Relaxed structures from a DFT study of NEt3 adsorbed on Si(100)-(2×1), with one H on each dimer atom

They can include metastable forms and reference structures, such as a clean host or a free molecule. Learned potentials proposed many of the starting structures, and made any amorphous part.

A slab (C6H39NSi56), relaxed in r2SCAN+rVV10 with the first 32 atoms held:
102
Lattice="10.8715 0 0 0 10.8715 0 0 0 31" pbc="T T F"
H 0.806 0.806 5.006
H 6.239 0.804 5
H 1.912 1.912 5.006
H 7.35 1.914 5
H 3.524 3.524 5.006
H 8.957 3.522 5
H 4.63 4.63 5.006
H 10.068 4.632 5
H 0.804 6.239 5
H 6.242 6.242 5.006
H 7.348 7.348 5.006
H 1.914 7.35 5
H 3.522 8.957 5
H 8.959 8.959 5.006
H 4.632 10.068 5
H 10.066 10.066 5.006
Si 0 0 5.928
Si 5.436 0 5.928
Si 2.718 2.718 5.928
Si 8.154 2.718 5.928
Si 0 5.436 5.928
Si 5.436 5.436 5.928
Si 2.718 8.154 5.928
Si 8.154 8.154 5.928
Si 4.077 1.359 7.287
Si 9.513 1.359 7.287
Si 1.359 4.077 7.287
Si 6.795 4.077 7.287
Si 4.077 6.795 7.287
Si 9.513 6.795 7.287
Si 1.359 9.513 7.287
Si 6.795 9.513 7.287
Si 8.129 0.024 8.644
Si 5.459 2.695 8.644
Si 10.849 2.742 8.643
Si 8.177 5.412 8.643
Si 2.696 5.458 8.645
Si 0.023 8.131 8.643
Si 5.414 8.177 8.644
Si 2.743 10.848 8.643
Si 1.362 1.36 9.916
Si 4.078 4.077 9.921
Si 6.795 6.792 9.917
Si 9.509 9.512 9.916
Si 6.792 1.359 10.086
Si 9.512 4.077 10.084
Si 1.36 6.796 10.083
Si 4.079 9.513 10.085
Si 10.869 0.003 11.225
Si 2.721 2.715 11.236
Si 5.437 5.436 11.237
Si 8.152 8.151 11.232
Si 8.151 2.719 11.484
Si 0 5.437 11.482
Si 2.721 8.154 11.484
Si 5.435 10.87 11.491
Si 9.585 1.282 12.718
Si 3.999 1.433 12.737
Si 1.436 4.003 12.721
Si 6.719 4.153 12.732
Si 4.156 6.721 12.73
Si 9.437 6.87 12.724
Si 6.875 9.435 12.726
Si 1.279 9.591 12.713
Si 2.192 0.511 13.936
Si 0.498 2.218 13.934
Si 3.223 4.93 13.944
Si 7.65 5.943 13.949
Si 10.367 8.663 13.935
Si 8.666 10.365 13.939
Si 4.927 3.227 13.951
Si 5.947 7.648 13.95
H 2.529 0.131 15.337
H 0.13 2.598 15.33
H 5.302 2.859 15.35
H 2.843 5.306 15.339
H 8.03 5.57 15.345
H 5.572 8.016 15.349
H 10.757 8.286 15.327
H 8.263 10.733 15.325
H 7.864 2.202 15.895
H 4.92 10.46 16.063
H 8.282 8.725 16.654
C 8.153 2.287 16.945
H 9.172 1.912 17.043
H 4.462 0.958 17.075
C 4.685 10.762 17.086
H 8.165 3.346 17.21
H 3.777 10.242 17.398
N 7.108 0.102 17.562
H 6.176 1.955 17.669
C 8.383 8.828 17.736
C 7.171 1.538 17.832
H 9.151 10.819 17.822
H 9.364 8.447 18.023
H 5.94 9.323 18.02
C 5.838 10.408 18.008
C 8.255 10.287 18.149
H 7.637 8.188 18.208
H 7.412 1.716 18.897
H 5.61 10.714 19.047
H 8.234 10.362 19.254

A slab (C6H39NSi56), relaxed in r2SCAN+rVV10 with the first 32 atoms held:
102
Lattice="10.8715 0 0 0 10.8715 0 0 0 31" pbc="T T F"
H 0.806 0.806 5.006
H 6.239 0.804 5
H 1.912 1.912 5.006
H 7.35 1.914 5
H 3.524 3.524 5.006
H 8.957 3.522 5
H 4.63 4.63 5.006
H 10.068 4.632 5
H 0.804 6.239 5
H 6.242 6.242 5.006
H 7.348 7.348 5.006
H 1.914 7.35 5
H 3.522 8.957 5
H 8.959 8.959 5.006
H 4.632 10.068 5
H 10.066 10.066 5.006
Si 0 0 5.928
Si 5.436 0 5.928
Si 2.718 2.718 5.928
Si 8.154 2.718 5.928
Si 0 5.436 5.928
Si 5.436 5.436 5.928
Si 2.718 8.154 5.928
Si 8.154 8.154 5.928
Si 4.077 1.359 7.287
Si 9.513 1.359 7.287
Si 1.359 4.077 7.287
Si 6.795 4.077 7.287
Si 4.077 6.795 7.287
Si 9.513 6.795 7.287
Si 1.359 9.513 7.287
Si 6.795 9.513 7.287
Si 8.131 0.023 8.643
Si 5.46 2.696 8.644
Si 10.85 2.74 8.644
Si 8.177 5.412 8.644
Si 2.696 5.459 8.643
Si 0.026 8.13 8.644
Si 5.413 8.177 8.644
Si 2.742 10.847 8.644
Si 1.36 1.357 9.919
Si 4.079 4.08 9.918
Si 6.794 6.794 9.918
Si 9.514 9.514 9.915
Si 6.797 1.359 10.084
Si 9.515 4.076 10.085
Si 1.363 6.795 10.085
Si 4.077 9.51 10.086
Si 2.723 2.716 11.229
Si 5.434 5.44 11.238
Si 8.159 8.152 11.228
Si -0.001 10.87 11.235
Si 5.438 -0.001 11.482
Si 8.157 2.716 11.485
Si 0.005 5.435 11.484
Si 2.719 8.152 11.492
Si 9.592 1.283 12.73
Si 4.002 1.432 12.723
Si 1.439 3.995 12.72
Si 6.721 4.154 12.722
Si 4.154 6.719 12.742
Si 9.442 6.872 12.723
Si 6.877 9.436 12.717
Si 1.283 9.591 12.727
Si 2.218 0.502 13.947
Si 0.517 2.207 13.944
Si 4.936 3.22 13.94
Si 3.227 4.917 13.945
Si 7.654 5.941 13.94
Si 5.958 7.649 13.943
Si 10.365 8.662 13.947
Si 8.66 10.364 13.944
H 2.571 0.107 15.342
H 0.141 2.594 15.337
H 5.326 2.848 15.333
H 2.836 5.269 15.342
H 8.031 5.565 15.335
H 5.613 8.041 15.341
H 10.733 8.281 15.344
H 8.269 10.737 15.337
H 2.95 8.434 15.763
H 0 10.787 16.496
H 3.672 7.185 16.788
C 2.923 7.978 16.756
H 3.55 1.667 16.919
H 1.948 7.506 16.883
H 4.795 0.554 17.483
C 10.837 10.834 17.587
H 4.245 9.366 17.695
C 3.972 1.194 17.807
H 0.74 8.864 17.837
C 3.219 9.014 17.828
N 2.345 10.182 17.769
H 0.158 0.997 17.879
H 9.826 10.578 17.909
C 0.979 9.871 18.181
H 4.391 1.974 18.446
C 2.898 0.416 18.551
H 2.082 1.098 18.797
H 3.179 8.544 18.829
H 0.895 9.852 19.283
H 3.29 0.046 19.517
